Relaxed structures from a DFT study of interstitial H at the Si core of the basal 30° Shockley partial in SiC (P63mc)

They can include metastable forms and reference structures, such as a clean host or a free molecule. Learned potentials proposed many of the starting structures, and made any amorphous part.

The defect in the perfect supercell (C448HSi448, charge -3), relaxed in r2SCAN:
897
Lattice="18.6574 -20.1532 -1.5388 18.6574 20.1532 1.5388 0 0 12.3107" pbc="T T T"
Si 18.657 -20.148 -1.538
Si 17.767 -17.632 0
C 17.764 -15.735 -0.003
Si 15.988 -15.115 -0.003
Si 21.319 -15.115 -0.003
C 15.989 -13.225 -0.001
C 21.32 -13.225 -0.001
Si 14.213 -12.595 0
Si 19.544 -12.595 0
Si 24.874 -12.595 0
C 14.215 -10.701 0.003
C 19.546 -10.7 0.003
C 24.876 -10.7 0.003
Si 10.66 -10.076 0.003
Si 15.991 -10.076 0.003
Si 21.322 -10.076 0.002
Si 26.653 -10.076 0.002
C 10.659 -8.188 0.001
C 15.99 -8.188 0
C 21.321 -8.188 0
C 26.652 -8.188 -0.001
Si 7.102 -7.555 0
Si 12.435 -7.557 0
Si 17.766 -7.557 -0.001
Si 23.097 -7.557 -0.001
Si 28.429 -7.558 -0.001
C 7.101 -5.662 -0.002
C 12.434 -5.663 -0.003
C 17.764 -5.663 -0.005
C 23.095 -5.663 -0.005
C 28.426 -5.663 -0.005
Si 5.318 -5.022 -0.002
Si 10.656 -5.039 -0.002
Si 15.988 -5.039 -0.003
Si 21.319 -5.039 -0.004
Si 26.65 -5.039 -0.004
Si 31.983 -5.038 -0.003
C 10.658 -3.15 0
C 15.989 -3.15 0
C 21.32 -3.15 -0.001
C 26.651 -3.15 -0.002
C 31.98 -3.15 -0.002
C 5.299 -3.139 0
Si 3.439 -2.495 0
Si 8.877 -2.52 0.001
Si 14.212 -2.519 0.001
Si 19.544 -2.519 0
Si 24.875 -2.519 -0.001
Si 30.206 -2.52 -0.001
C 3.571 -0.596 0.001
C 8.884 -0.624 0.002
C 14.215 -0.625 0.004
C 19.546 -0.625 0.004
C 24.876 -0.625 0.003
C 30.205 -0.625 0.002
C 35.533 -0.629 0.001
Si 5.334 0.005 0.001
Si 10.659 -0.001 0.003
Si 15.991 -0.001 0.003
Si 21.322 -0.001 0.003
Si 26.653 -0.001 0.002
Si 31.984 -0.002 0.001
Si 18.654 -20.148 1.544
C 18.652 -18.255 1.543
Si 20.431 -17.632 1.539
C 15.099 -15.739 1.535
C 20.43 -15.735 1.536
Si 18.653 -15.114 1.536
C 13.324 -13.227 1.538
C 18.655 -13.224 1.538
C 23.986 -13.225 1.538
Si 16.878 -12.595 1.539
Si 22.209 -12.595 1.539
C 11.55 -10.701 1.542
C 16.88 -10.7 1.542
C 22.211 -10.7 1.542
Si 13.326 -10.076 1.542
Si 18.657 -10.076 1.541
Si 23.988 -10.076 1.541
C 7.994 -8.189 1.539
C 13.325 -8.188 1.539
C 18.655 -8.188 1.539
C 23.986 -8.188 1.538
C 29.317 -8.189 1.538
Si 9.769 -7.557 1.539
Si 15.101 -7.558 1.538
Si 20.432 -7.558 1.538
Si 25.763 -7.558 1.537
C 9.768 -5.663 1.536
C 15.099 -5.663 1.535
C 20.43 -5.663 1.534
C 25.76 -5.663 1.534
C 31.091 -5.663 1.535
Si 7.989 -5.037 1.535
Si 13.322 -5.039 1.536
Si 18.653 -5.039 1.535
Si 23.984 -5.039 1.534
Si 29.316 -5.039 1.535
C 13.324 -3.15 1.539
C 18.655 -3.15 1.538
C 23.985 -3.15 1.537
C 29.315 -3.15 1.537
C 7.99 -3.149 1.539
Si 6.201 -2.522 1.527
Si 11.546 -2.519 1.539
Si 16.878 -2.519 1.539
Si 22.209 -2.519 1.538
Si 27.54 -2.519 1.538
Si 32.87 -2.52 1.541
C 6.221 -0.623 1.542
C 11.55 -0.625 1.542
C 16.881 -0.625 1.542
C 22.211 -0.625 1.542
C 27.541 -0.625 1.541
C 32.869 -0.625 1.541
Si 2.663 0.005 1.538
Si 7.993 -0.002 1.541
Si 13.325 -0.001 1.542
Si 18.657 -0.001 1.542
Si 23.988 -0.001 1.541
Si 29.318 -0.001 1.54
Si 34.651 -0.004 1.538
C 2.665 1.898 1.541
C 7.995 1.889 1.54
C 13.325 1.888 1.54
C 18.655 1.887 1.539
C 23.986 1.887 1.538
C 29.317 1.888 1.538
C 34.647 1.889 1.538
Si 4.441 2.521 1.538
Si 9.77 2.518 1.539
Si 15.101 2.518 1.539
Si 20.432 2.518 1.538
Si 25.763 2.518 1.537
Si 31.094 2.518 1.537
C 4.44 4.418 1.536
C 9.77 4.414 1.536
C 15.099 4.413 1.535
C 20.43 4.412 1.534
C 25.761 4.412 1.534
C 31.091 4.413 1.534
Si 7.993 5.038 1.536
Si 13.323 5.037 1.536
Si 18.653 5.037 1.535
Si 23.984 5.037 1.534
Si 29.315 5.037 1.535
C 7.994 6.927 1.539
C 13.324 6.925 1.538
C 18.654 6.924 1.538
C 23.986 6.924 1.538
C 29.316 6.926 1.538
Si 11.547 7.557 1.539
Si 16.878 7.557 1.539
Si 22.209 7.556 1.538
Si 27.54 7.557 1.538
C 16.879 9.449 1.541
C 22.211 9.448 1.541
C 11.549 9.451 1.541
C 27.542 9.451 1.542
Si 13.326 10.076 1.54
Si 18.657 10.076 1.541
Si 23.988 10.074 1.541
C 13.325 11.964 1.538
C 18.654 11.96 1.539
C 23.988 11.957 1.539
Si 15.103 12.595 1.538
Si 20.432 12.597 1.539
C 15.1 14.489 1.536
C 20.431 14.486 1.537
Si 18.642 15.103 1.537
C 18.595 16.956 1.538
Si 16.868 17.621 1.538
H 20.433 18.228 1.538
C 0.878 -0.597 1.555
Si 19.599 17.657 2.983
Si 17.766 -17.631 3.078
C 17.763 -15.735 3.075
Si 15.988 -15.115 3.075
Si 21.318 -15.115 3.075
C 15.989 -13.225 3.077
C 21.321 -13.225 3.077
Si 14.213 -12.595 3.077
Si 19.544 -12.594 3.077
Si 24.874 -12.595 3.078
C 14.215 -10.701 3.081
C 19.546 -10.7 3.081
C 24.877 -10.701 3.081
Si 10.66 -10.076 3.08
Si 15.991 -10.076 3.08
Si 21.322 -10.076 3.08
Si 26.653 -10.076 3.08
C 10.659 -8.188 3.078
C 15.99 -8.188 3.078
C 21.321 -8.188 3.077
C 26.652 -8.188 3.077
Si 7.105 -7.557 3.078
Si 12.435 -7.558 3.078
Si 17.766 -7.557 3.077
Si 23.097 -7.557 3.076
Si 28.429 -7.558 3.076
C 7.106 -5.664 3.076
C 12.434 -5.663 3.074
C 17.764 -5.663 3.073
C 23.095 -5.663 3.072
C 28.426 -5.663 3.073
Si 5.327 -5.039 3.074
Si 10.656 -5.039 3.075
Si 15.988 -5.039 3.074
Si 21.318 -5.039 3.073
Si 26.65 -5.039 3.073
Si 31.982 -5.039 3.075
C 5.338 -3.151 3.083
C 10.659 -3.15 3.078
C 15.99 -3.15 3.078
C 21.32 -3.15 3.076
C 26.651 -3.15 3.076
C 31.978 -3.151 3.078
Si 3.556 -2.533 3.086
Si 8.879 -2.52 3.076
Si 14.213 -2.519 3.078
Si 19.544 -2.519 3.078
Si 24.875 -2.519 3.077
Si 30.205 -2.519 3.078
C 3.554 -0.629 3.08
C 8.885 -0.624 3.08
C 14.215 -0.625 3.081
C 19.546 -0.625 3.081
C 24.876 -0.625 3.08
C 30.205 -0.625 3.079
C 35.534 -0.623 3.08
Si 5.327 -0.004 3.078
Si 10.66 -0.001 3.08
Si 15.991 -0.001 3.081
Si 21.322 -0.001 3.08
Si 26.653 -0.001 3.079
Si 31.984 -0.002 3.079
C 5.329 1.889 3.078
C 10.66 1.888 3.079
C 15.99 1.887 3.078
C 21.321 1.887 3.077
C 26.652 1.887 3.077
C 31.982 1.888 3.077
Si 7.104 2.518 3.077
Si 12.435 2.518 3.078
Si 17.767 2.518 3.077
Si 23.097 2.518 3.076
Si 28.428 2.518 3.076
Si 33.76 2.518 3.076
C 7.104 4.414 3.074
C 12.434 4.413 3.074
C 17.764 4.412 3.073
C 23.095 4.412 3.073
C 28.426 4.413 3.073
Si 5.327 5.038 3.075
Si 10.657 5.037 3.075
Si 15.988 5.037 3.074
Si 21.319 5.037 3.073
Si 26.649 5.037 3.073
Si 31.98 5.037 3.074
C 10.659 6.926 3.077
C 15.989 6.925 3.077
C 21.32 6.924 3.077
C 26.651 6.925 3.077
Si 8.882 7.558 3.078
Si 14.213 7.557 3.078
Si 19.544 7.557 3.077
Si 24.875 7.556 3.077
Si 30.205 7.558 3.077
C 19.545 9.449 3.08
C 24.877 9.449 3.081
C 8.884 9.452 3.08
C 14.214 9.45 3.08
Si 10.661 10.076 3.08
Si 15.991 10.075 3.079
Si 21.322 10.076 3.08
Si 26.652 10.077 3.08
C 15.989 11.961 3.078
C 21.321 11.96 3.079
Si 12.437 12.596 3.076
Si 17.767 12.593 3.08
Si 23.1 12.592 3.077
C 17.762 14.478 3.081
C 23.103 14.478 3.076
Si 15.991 15.115 3.077
Si 21.325 15.102 3.086
C 15.98 17.002 3.082
C 21.35 16.955 3.128
C 18.654 -18.263 4.616
Si 20.432 -17.636 4.616
C 15.098 -15.738 4.612
C 20.43 -15.738 4.613
Si 18.653 -15.114 4.613
C 13.324 -13.226 4.615
C 18.655 -13.224 4.616
C 23.986 -13.226 4.616
Si 16.878 -12.595 4.616
Si 22.209 -12.595 4.616
C 11.55 -10.701 4.62
C 16.88 -10.7 4.62
C 22.211 -10.7 4.619
Si 13.326 -10.076 4.619
Si 18.657 -10.076 4.619
Si 23.988 -10.076 4.619
C 7.995 -8.189 4.617
C 13.325 -8.188 4.617
C 18.655 -8.188 4.617
C 23.986 -8.188 4.616
C 29.317 -8.189 4.616
Si 9.77 -7.558 4.617
Si 15.101 -7.558 4.616
Si 20.432 -7.558 4.615
Si 25.763 -7.558 4.615
C 9.77 -5.663 4.614
C 15.099 -5.663 4.612
C 20.43 -5.663 4.611
C 25.76 -5.663 4.611
C 31.091 -5.663 4.613
Si 7.992 -5.039 4.614
Si 13.322 -5.039 4.613
Si 18.653 -5.039 4.612
Si 23.984 -5.039 4.612
Si 29.315 -5.039 4.613
C 7.998 -3.15 4.618
C 13.325 -3.15 4.617
C 18.655 -3.15 4.616
C 23.985 -3.15 4.615
C 29.315 -3.151 4.615
Si 6.219 -2.521 4.617
Si 11.547 -2.52 4.617
Si 16.878 -2.519 4.617
Si 22.209 -2.519 4.616
Si 27.54 -2.519 4.616
Si 32.875 -2.52 4.614
C 0.887 -0.623 4.619
C 6.22 -0.624 4.619
C 11.55 -0.625 4.62
C 16.881 -0.625 4.62
C 22.211 -0.625 4.62
C 27.541 -0.625 4.619
C 32.87 -0.625 4.618
Si 2.664 -0.005 4.615
Si 7.994 -0.002 4.619
Si 13.326 -0.001 4.619
Si 18.657 -0.001 4.62
Si 23.988 -0.001 4.619
Si 29.318 -0.001 4.618
Si 34.65 -0.003 4.616
C 2.663 1.889 4.616
C 7.995 1.888 4.617
C 13.325 1.888 4.617
C 18.655 1.887 4.617
C 23.986 1.887 4.616
C 29.316 1.888 4.615
C 34.646 1.889 4.616
Si 4.439 2.517 4.615
Si 9.77 2.518 4.617
Si 15.101 2.518 4.616
Si 20.432 2.518 4.616
Si 25.763 2.518 4.615
Si 31.094 2.518 4.615
C 4.438 4.415 4.613
C 9.769 4.414 4.613
C 15.099 4.413 4.612
C 20.43 4.412 4.612
C 25.76 4.412 4.611
C 31.091 4.414 4.612
Si 7.992 5.037 4.614
Si 13.323 5.037 4.613
Si 18.653 5.037 4.613
Si 23.984 5.037 4.612
Si 29.315 5.037 4.612
C 7.994 6.927 4.616
C 13.324 6.926 4.616
C 18.655 6.924 4.616
C 23.986 6.924 4.616
C 29.316 6.926 4.615
Si 11.548 7.557 4.617
Si 16.878 7.557 4.616
Si 22.209 7.556 4.616
Si 27.54 7.557 4.616
C 16.879 9.449 4.619
C 22.211 9.449 4.619
C 11.549 9.451 4.619
C 27.542 9.451 4.619
Si 13.326 10.077 4.618
Si 18.657 10.074 4.619
Si 23.987 10.075 4.619
C 13.325 11.964 4.616
C 18.655 11.957 4.618
C 23.987 11.961 4.618
Si 15.102 12.596 4.616
Si 20.43 12.593 4.618
C 15.098 14.489 4.615
C 20.428 14.478 4.619
Si 18.659 15.131 4.608
C 18.67 17.014 4.591
Si 16.897 17.631 4.609
Si 19.541 17.631 6.139
Si 17.766 -17.631 6.152
C 17.763 -15.735 6.15
Si 15.988 -15.115 6.151
Si 21.319 -15.115 6.152
C 15.989 -13.225 6.154
C 21.321 -13.225 6.154
Si 14.213 -12.595 6.155
Si 19.544 -12.594 6.155
Si 24.874 -12.595 6.155
C 14.215 -10.701 6.159
C 19.546 -10.7 6.158
C 24.876 -10.701 6.158
Si 10.66 -10.077 6.158
Si 15.991 -10.076 6.158
Si 21.322 -10.076 6.158
Si 26.653 -10.076 6.157
C 10.66 -8.189 6.156
C 15.99 -8.188 6.156
C 21.321 -8.188 6.155
C 26.652 -8.188 6.154
Si 7.104 -7.557 6.156
Si 12.436 -7.558 6.155
Si 17.766 -7.557 6.155
Si 23.097 -7.557 6.154
Si 28.428 -7.558 6.154
C 7.105 -5.663 6.153
C 12.435 -5.663 6.152
C 17.764 -5.663 6.151
C 23.095 -5.663 6.15
C 28.425 -5.663 6.151
Si 5.326 -5.038 6.154
Si 10.658 -5.039 6.153
Si 15.988 -5.039 6.152
Si 21.319 -5.039 6.151
Si 26.649 -5.039 6.151
Si 31.983 -5.038 6.152
C 10.662 -3.15 6.156
C 15.989 -3.15 6.155
C 21.32 -3.15 6.154
C 26.65 -3.151 6.153
C 31.982 -3.15 6.154
C 5.33 -3.15 6.155
Si 3.548 -2.521 6.155
Si 8.884 -2.519 6.156
Si 14.213 -2.519 6.156
Si 19.544 -2.519 6.155
Si 24.874 -2.519 6.154
Si 30.207 -2.52 6.154
C 3.553 -0.624 6.156
C 8.886 -0.624 6.158
C 14.215 -0.625 6.159
C 19.546 -0.625 6.159
C 24.876 -0.625 6.158
C 30.205 -0.625 6.157
C 35.536 -0.624 6.156
Si 0.002 -0.004 6.156
Si 5.328 -0.003 6.157
Si 10.66 -0.001 6.158
Si 15.991 -0.001 6.159
Si 21.322 -0.001 6.158
Si 26.653 -0.001 6.157
Si 31.984 -0.002 6.156
C 5.329 1.888 6.155
C 10.66 1.888 6.156
C 15.99 1.887 6.156
C 21.321 1.887 6.155
C 26.651 1.887 6.154
C 31.981 1.888 6.154
Si 7.104 2.518 6.155
Si 12.435 2.518 6.155
Si 17.767 2.518 6.155
Si 23.097 2.518 6.154
Si 28.428 2.518 6.153
Si 33.759 2.518 6.154
C 7.104 4.414 6.152
C 12.434 4.413 6.152
C 17.764 4.412 6.151
C 23.095 4.412 6.15
C 28.426 4.413 6.151
Si 5.326 5.037 6.152
Si 10.657 5.037 6.152
Si 15.988 5.037 6.152
Si 21.319 5.037 6.151
Si 26.649 5.037 6.151
Si 31.98 5.037 6.152
C 10.659 6.926 6.155
C 15.989 6.925 6.155
C 21.32 6.924 6.154
C 26.651 6.925 6.154
Si 8.882 7.558 6.155
Si 14.213 7.558 6.155
Si 19.544 7.556 6.155
Si 24.874 7.557 6.155
Si 30.205 7.558 6.155
C 19.546 9.449 6.158
C 24.877 9.45 6.158
C 8.884 9.452 6.158
C 14.215 9.451 6.158
Si 10.661 10.076 6.157
Si 15.992 10.077 6.157
Si 21.323 10.075 6.158
Si 26.653 10.076 6.158
C 15.991 11.964 6.155
C 21.321 11.96 6.157
Si 12.437 12.596 6.154
Si 17.769 12.599 6.154
Si 23.097 12.595 6.155
C 17.767 14.492 6.151
C 23.096 14.489 6.153
Si 15.993 15.117 6.152
Si 21.317 15.115 6.153
C 15.993 17.004 6.152
C 21.322 17.002 6.162
Si 18.654 -20.148 7.69
C 18.652 -18.255 7.689
Si 20.431 -17.632 7.692
C 15.099 -15.739 7.69
C 20.43 -15.735 7.69
Si 18.653 -15.114 7.69
C 13.324 -13.227 7.693
C 18.655 -13.224 7.693
C 23.986 -13.225 7.693
Si 16.878 -12.595 7.694
Si 22.209 -12.595 7.694
C 11.55 -10.701 7.697
C 16.88 -10.7 7.697
C 22.211 -10.7 7.697
Si 13.326 -10.077 7.697
Si 18.657 -10.076 7.697
Si 23.988 -10.076 7.696
C 7.995 -8.189 7.695
C 13.325 -8.188 7.695
C 18.655 -8.188 7.694
C 23.986 -8.188 7.694
C 29.317 -8.189 7.693
Si 9.77 -7.558 7.694
Si 15.101 -7.558 7.694
Si 20.432 -7.558 7.693
Si 25.763 -7.558 7.693
C 9.77 -5.663 7.691
C 15.099 -5.663 7.69
C 20.43 -5.663 7.689
C 25.76 -5.663 7.689
C 31.091 -5.663 7.69
Si 7.992 -5.039 7.692
Si 13.322 -5.039 7.691
Si 18.653 -5.039 7.69
Si 23.984 -5.039 7.69
Si 29.315 -5.039 7.69
C 7.998 -3.15 7.693
C 13.325 -3.15 7.695
C 18.655 -3.15 7.693
C 23.985 -3.15 7.693
C 29.315 -3.151 7.692
Si 6.219 -2.521 7.695
Si 11.547 -2.519 7.696
Si 16.878 -2.519 7.695
Si 22.209 -2.519 7.694
Si 27.54 -2.519 7.692
Si 32.875 -2.52 7.694
C 0.887 -0.622 7.693
C 6.22 -0.624 7.695
C 11.55 -0.625 7.697
C 16.881 -0.625 7.698
C 22.211 -0.625 7.697
C 27.541 -0.625 7.696
C 32.87 -0.625 7.694
Si 2.664 -0.005 7.697
Si 7.994 -0.002 7.696
Si 13.326 -0.001 7.697
Si 18.657 -0.001 7.697
Si 23.988 -0.001 7.696
Si 29.318 -0.001 7.695
Si 34.65 -0.003 7.695
C 2.663 1.889 7.694
C 7.994 1.888 7.695
C 13.325 1.888 7.695
C 18.655 1.887 7.694
C 23.986 1.887 7.694
C 29.316 1.888 7.693
C 34.646 1.889 7.692
Si 4.439 2.517 7.694
Si 9.77 2.518 7.694
Si 15.101 2.518 7.694
Si 20.432 2.518 7.693
Si 25.763 2.518 7.693
Si 31.094 2.518 7.692
C 4.438 4.415 7.691
C 9.769 4.413 7.691
C 15.099 4.413 7.69
C 20.43 4.412 7.689
C 25.761 4.412 7.689
C 31.091 4.414 7.69
Si 7.992 5.037 7.691
Si 13.323 5.037 7.691
Si 18.653 5.037 7.69
Si 23.984 5.037 7.69
Si 29.315 5.037 7.69
C 7.994 6.927 7.693
C 13.324 6.926 7.694
C 18.654 6.924 7.693
C 23.986 6.924 7.693
C 29.316 6.926 7.693
Si 11.548 7.558 7.694
Si 16.878 7.557 7.694
Si 22.209 7.556 7.694
Si 27.54 7.557 7.694
C 22.212 9.448 7.697
C 11.55 9.452 7.697
C 16.88 9.451 7.696
C 27.542 9.451 7.697
Si 13.327 10.077 7.696
Si 18.657 10.077 7.696
Si 23.987 10.076 7.696
C 13.325 11.965 7.693
C 18.655 11.964 7.694
C 23.986 11.963 7.695
Si 15.104 12.597 7.693
Si 20.432 12.596 7.694
C 15.101 14.491 7.691
C 20.431 14.488 7.692
Si 18.654 15.119 7.692
C 18.658 17.006 7.693
Si 16.883 17.632 7.693
Si 17.767 -17.632 9.23
C 17.764 -15.735 9.229
Si 15.988 -15.115 9.229
Si 21.319 -15.115 9.23
C 15.989 -13.225 9.232
C 21.32 -13.225 9.232
Si 14.213 -12.595 9.233
Si 19.544 -12.595 9.233
Si 24.874 -12.595 9.233
C 14.215 -10.701 9.236
C 19.546 -10.7 9.236
C 24.877 -10.7 9.236
Si 10.66 -10.076 9.236
Si 15.991 -10.076 9.236
Si 21.322 -10.076 9.235
Si 26.653 -10.076 9.235
C 10.659 -8.188 9.234
C 15.99 -8.188 9.233
C 21.321 -8.188 9.233
C 26.652 -8.188 9.232
Si 7.105 -7.557 9.233
Si 12.435 -7.558 9.233
Si 17.766 -7.557 9.232
Si 23.097 -7.558 9.232
Si 28.429 -7.558 9.232
C 7.106 -5.664 9.23
C 12.434 -5.663 9.23
C 17.764 -5.663 9.228
C 23.095 -5.663 9.228
C 28.426 -5.663 9.228
Si 5.327 -5.038 9.233
Si 10.656 -5.039 9.231
Si 15.988 -5.039 9.229
Si 21.318 -5.039 9.229
Si 26.65 -5.039 9.229
Si 31.982 -5.039 9.229
C 5.338 -3.151 9.227
C 10.659 -3.15 9.234
C 15.99 -3.15 9.233
C 21.32 -3.15 9.232
C 26.651 -3.15 9.231
C 31.978 -3.15 9.229
Si 3.556 -2.532 9.224
Si 8.879 -2.52 9.236
Si 14.213 -2.519 9.234
Si 19.544 -2.519 9.233
Si 24.875 -2.519 9.232
Si 30.205 -2.519 9.231
C 3.554 -0.629 9.232
C 8.885 -0.624 9.235
C 14.215 -0.625 9.237
C 19.546 -0.625 9.237
C 24.876 -0.625 9.236
C 30.205 -0.625 9.234
C 35.534 -0.623 9.232
Si 5.327 -0.004 9.236
Si 10.66 -0.001 9.235
Si 15.991 -0.001 9.236
Si 21.322 -0.001 9.236
Si 26.653 -0.001 9.235
Si 31.984 -0.002 9.234
C 5.329 1.889 9.233
C 10.66 1.888 9.234
C 15.99 1.887 9.234
C 21.321 1.887 9.233
C 26.652 1.887 9.232
C 31.982 1.888 9.232
Si 7.104 2.518 9.233
Si 12.435 2.518 9.233
Si 17.766 2.518 9.232
Si 23.097 2.518 9.232
Si 28.428 2.518 9.231
Si 33.76 2.518 9.231
C 7.104 4.414 9.23
C 12.434 4.413 9.229
C 17.764 4.412 9.229
C 23.095 4.412 9.228
C 28.426 4.413 9.228
Si 5.327 5.038 9.23
Si 10.657 5.037 9.23
Si 15.988 5.037 9.229
Si 21.319 5.037 9.229
Si 26.649 5.037 9.229
Si 31.98 5.037 9.229
C 10.659 6.926 9.232
C 15.989 6.925 9.232
C 21.32 6.924 9.232
C 26.651 6.925 9.232
Si 8.883 7.558 9.233
Si 14.213 7.558 9.233
Si 19.544 7.557 9.232
Si 24.875 7.557 9.232
Si 30.205 7.558 9.233
C 19.546 9.449 9.234
C 24.877 9.45 9.235
C 8.884 9.452 9.235
C 14.215 9.451 9.235
Si 10.661 10.077 9.235
Si 15.992 10.077 9.235
Si 21.323 10.075 9.235
Si 26.653 10.076 9.235
C 15.991 11.964 9.232
C 21.321 11.96 9.232
Si 12.437 12.596 9.232
Si 17.769 12.599 9.233
Si 23.097 12.595 9.233
C 17.767 14.492 9.233
C 23.097 14.489 9.231
Si 15.993 15.117 9.231
Si 21.317 15.115 9.232
C 15.992 17.004 9.234
C 21.321 17.002 9.225
Si 19.541 17.631 9.248
C 18.652 -18.255 10.771
Si 20.432 -17.633 10.771
C 15.099 -15.739 10.768
C 20.43 -15.735 10.768
Si 18.653 -15.115 10.769
C 13.324 -13.227 10.771
C 18.655 -13.225 10.771
C 23.986 -13.225 10.771
Si 16.878 -12.595 10.772
Si 22.209 -12.595 10.772
C 11.549 -10.701 10.775
C 16.88 -10.7 10.775
C 22.211 -10.7 10.775
Si 13.326 -10.076 10.775
Si 18.657 -10.076 10.774
Si 23.988 -10.076 10.774
C 7.994 -8.189 10.773
C 13.325 -8.188 10.773
C 18.655 -8.188 10.772
C 23.986 -8.188 10.771
C 29.317 -8.189 10.771
Si 9.769 -7.557 10.772
Si 15.101 -7.558 10.771
Si 20.432 -7.558 10.771
Si 25.763 -7.558 10.77
C 9.768 -5.663 10.769
C 15.099 -5.663 10.768
C 20.43 -5.663 10.767
C 25.76 -5.663 10.767
C 31.091 -5.663 10.768
Si 7.989 -5.037 10.772
Si 13.322 -5.039 10.769
Si 18.653 -5.039 10.768
Si 23.984 -5.039 10.767
Si 29.316 -5.039 10.768
C 13.324 -3.15 10.772
C 18.655 -3.15 10.771
C 23.985 -3.15 10.77
C 29.315 -3.15 10.77
C 7.99 -3.149 10.773
Si 6.2 -2.522 10.784
Si 11.546 -2.52 10.773
Si 16.878 -2.519 10.772
Si 22.209 -2.519 10.771
Si 27.54 -2.519 10.771
Si 32.87 -2.52 10.767
C 0.878 -0.596 10.757
C 6.221 -0.623 10.772
C 11.55 -0.625 10.775
C 16.881 -0.625 10.776
C 22.211 -0.625 10.775
C 27.541 -0.625 10.774
C 32.869 -0.625 10.772
Si 2.664 0.006 10.773
Si 7.993 -0.002 10.773
Si 13.325 -0.001 10.775
Si 18.657 -0.001 10.775
Si 23.988 -0.001 10.774
Si 29.319 -0.001 10.773
Si 34.651 -0.004 10.773
C 2.665 1.898 10.769
C 7.995 1.889 10.772
C 13.325 1.888 10.773
C 18.655 1.887 10.772
C 23.986 1.887 10.771
C 29.317 1.888 10.771
C 34.647 1.889 10.771
Si 4.441 2.521 10.772
Si 9.77 2.518 10.772
Si 15.101 2.518 10.772
Si 20.432 2.518 10.771
Si 25.763 2.518 10.77
Si 31.094 2.518 10.77
C 4.44 4.418 10.768
C 9.77 4.414 10.768
C 15.099 4.413 10.768
C 20.43 4.412 10.767
C 25.76 4.412 10.767
C 31.091 4.413 10.767
Si 7.993 5.038 10.769
Si 13.323 5.037 10.768
Si 18.653 5.037 10.768
Si 23.984 5.037 10.767
Si 29.315 5.037 10.768
C 7.994 6.928 10.771
C 13.324 6.926 10.771
C 18.655 6.924 10.771
C 23.986 6.924 10.771
C 29.316 6.926 10.771
Si 11.548 7.558 10.772
Si 16.878 7.557 10.771
Si 22.209 7.556 10.771
Si 27.54 7.557 10.771
C 16.879 9.449 10.774
C 22.211 9.449 10.774
C 11.549 9.451 10.774
C 27.542 9.451 10.775
Si 13.326 10.077 10.774
Si 18.657 10.074 10.773
Si 23.987 10.075 10.774
C 13.325 11.964 10.771
C 18.655 11.957 10.77
C 23.987 11.961 10.771
Si 15.102 12.596 10.771
Si 20.43 12.593 10.77
C 15.098 14.489 10.768
C 20.428 14.478 10.765
Si 18.659 15.131 10.776
C 18.669 17.014 10.795
Si 16.897 17.631 10.777
C 5.335 1.898 12.311
C 10.66 1.888 12.311
C 15.99 1.887 12.311
C 21.321 1.887 12.31
C 26.652 1.887 12.31
C 31.982 1.888 12.309
Si 7.106 2.522 12.311
Si 12.435 2.518 12.311
Si 17.766 2.518 12.31
Si 23.097 2.518 12.309
Si 28.429 2.518 12.309
Si 33.76 2.518 12.309
C 7.106 4.418 12.307
C 12.434 4.413 12.307
C 17.764 4.412 12.306
C 23.095 4.412 12.306
C 28.426 4.413 12.306
Si 5.328 5.039 12.308
Si 10.657 5.037 12.308
Si 15.988 5.037 12.307
Si 21.319 5.037 12.306
Si 26.649 5.037 12.306
Si 31.98 5.037 12.307
C 10.659 6.926 12.31
C 15.989 6.925 12.31
C 21.32 6.924 12.31
C 26.651 6.925 12.31
Si 8.882 7.558 12.311
Si 14.213 7.557 12.31
Si 19.544 7.557 12.31
Si 24.875 7.556 12.31
Si 30.205 7.557 12.31
C 19.545 9.449 12.313
C 24.877 9.449 12.313
C 8.884 9.452 12.313
C 14.214 9.45 12.313
Si 10.661 10.077 12.312
Si 15.991 10.075 12.312
Si 21.322 10.076 12.312
Si 26.652 10.077 12.313
C 15.989 11.961 12.31
C 21.321 11.96 12.31
Si 12.437 12.596 12.309
Si 17.767 12.593 12.307
Si 23.1 12.592 12.312
C 17.762 14.479 12.303
C 23.103 14.478 12.309
Si 15.991 15.115 12.306
Si 21.325 15.102 12.298
C 15.979 17.002 12.304
C 21.351 16.955 12.259
Si 19.599 17.658 12.406
